Relaxed structures from a DFT study of these cases:
- pseudomorphic Re on monolayer WSe2
- Re (P63/mmc)

They can include metastable forms and reference structures, such as a clean host or a free molecule. Learned potentials proposed many of the starting structures, and made any amorphous part.

Whole layers (ReSe2W), relaxed in r2SCAN+rVV10:
4
Lattice="3.2994 0 0 1.6497 2.8574 0 0 0 25.3" pbc="T T F"
Se 1.65 0 1.622
W 1.65 1.905 3.256
Se 1.65 1.905 5.79
Re 1.65 0 7.296

Whole layers (ReSe2W, net moment 1.2 μB), relaxed in r2SCAN+rVV10:
4
Lattice="3.2994 0 0 1.6497 2.8574 0 0 0 25.3" pbc="T T F"
Se 1.65 0.956 2.032
W 3.299 0.003 3.692
Se 1.65 0.956 5.378
Re 1.65 0.942 7.721

Whole layers (ReSe2W, net moment 1.8 μB), relaxed in r2SCAN+rVV10:
4
Lattice="3.2994 0 0 1.6497 2.8574 0 0 0 25.3" pbc="T T F"
Se 1.443 0.833 2.047
W 4.743 2.738 3.693
Se 1.443 0.833 5.449
Re 4.743 2.739 7.035

Whole layers (ReSe2W, net moment 0.7 μB), relaxed in PBEsol:
4
Lattice="3.2707 0 0 1.6354 2.8325 0 0 0 25.0799" pbc="T T F"
Se 1.431 0.826 2.024
W 4.702 2.715 3.688
Se 1.431 0.826 5.422
Re 4.702 2.715 6.953

Whole layers (ReSe2W, net moment 0.8 μB), relaxed in rev-vdW-DF2:
4
Lattice="3.3045 0 0 1.6523 2.8618 0 0 0 25.3392" pbc="T T F"
Se 1.446 0.835 2.049
W 4.75 2.743 3.719
Se 1.446 0.835 5.473
Re 4.75 2.743 7.024

Whole layers (Re2Se2W), relaxed in r2SCAN+rVV10:
5
Lattice="3.2994 0 0 1.6497 2.8574 0 0 0 25.3" pbc="T T F"
Se 1.65 0.952 2.02
W 1.65 2.857 3.688
Se 1.65 0.952 5.369
Re 1.65 0.948 7.973
Re 1.65 2.853 9.375

Whole layers (Re2Se2W), relaxed in r2SCAN+rVV10:
5
Lattice="3.2994 0 0 1.6497 2.8574 0 0 0 25.3" pbc="T T F"
Se 1.814 1.046 2.056
W 0.165 0.093 3.721
Se 1.814 1.046 5.405
Re 1.815 1.046 8.031
Re 3.465 1.999 9.432

Whole layers (Re2Se2W), relaxed in PBEsol:
5
Lattice="3.2707 0 0 1.6354 2.8325 0 0 0 25.0799" pbc="T T F"
Se 0.778 0.449 1.711
W 4.048 2.337 3.389
Se 0.778 0.449 5.078
Re 0.776 0.448 7.661
Re 4.046 2.336 9.108

Whole layers (Re2Se2W), relaxed in rev-vdW-DF2:
5
Lattice="3.3045 0 0 1.6523 2.8618 0 0 0 25.3392" pbc="T T F"
Se 0.785 0.453 1.739
W 4.089 2.361 3.425
Se 0.785 0.453 5.123
Re 0.785 0.453 7.749
Re 4.089 2.361 9.172

Whole layers (Re3Se2W), relaxed in r2SCAN+rVV10:
6
Lattice="3.2994 0 0 1.6497 2.8574 0 0 0 25.3" pbc="T T F"
Se 0.779 0.45 1.736
W 4.079 2.355 3.397
Se 0.78 0.45 5.074
Re 0.787 0.454 7.58
Re 4.086 2.359 9.345
Re 2.437 1.407 11.004

Whole layers (Re3Se2W, net moment 0.9 μB), relaxed in r2SCAN+rVV10:
6
Lattice="3.2994 0 0 1.6497 2.8574 0 0 0 25.3" pbc="T T F"
Se 0.921 0.531 1.801
W 4.22 2.436 3.462
Se 0.921 0.531 5.141
Re 0.92 0.531 7.632
Re 4.22 2.436 9.357
Re 0.92 0.531 10.962

Whole layers (Re3Se2W), relaxed in r2SCAN+rVV10:
6
Lattice="3.2994 0 0 1.6497 2.8574 0 0 0 25.3" pbc="T T F"
Se 0.784 0.453 1.743
W 4.083 2.358 3.404
Se 0.784 0.453 5.078
Re 0.783 0.452 7.577
Re 2.433 1.405 9.346
Re 4.083 2.357 11.001

Whole layers (Re3Se2W, net moment 0.8 μB), relaxed in r2SCAN+rVV10:
6
Lattice="3.2994 0 0 1.6497 2.8574 0 0 0 25.3" pbc="T T F"
Se 0.646 0.373 1.803
W 3.945 2.278 3.464
Se 0.646 0.373 5.141
Re 0.647 0.373 7.63
Re 2.296 1.326 9.365
Re 0.647 0.373 10.966

Whole layers (Re3Se2W), relaxed in PBEsol:
6
Lattice="3.2707 0 0 1.6354 2.8325 0 0 0 25.0799" pbc="T T F"
Se 0.777 0.449 1.691
W 4.048 2.337 3.36
Se 0.777 0.449 5.048
Re 0.777 0.449 7.525
Re 2.411 1.393 9.314
Re 0.776 0.448 10.947

Whole layers (Re3Se2W), relaxed in rev-vdW-DF2:
6
Lattice="3.3045 0 0 1.6523 2.8618 0 0 0 25.3392" pbc="T T F"
Se 0.785 0.453 1.73
W 4.089 2.361 3.407
Se 0.785 0.453 5.103
Re 0.785 0.453 7.608
Re 2.437 1.407 9.388
Re 0.785 0.453 11.012
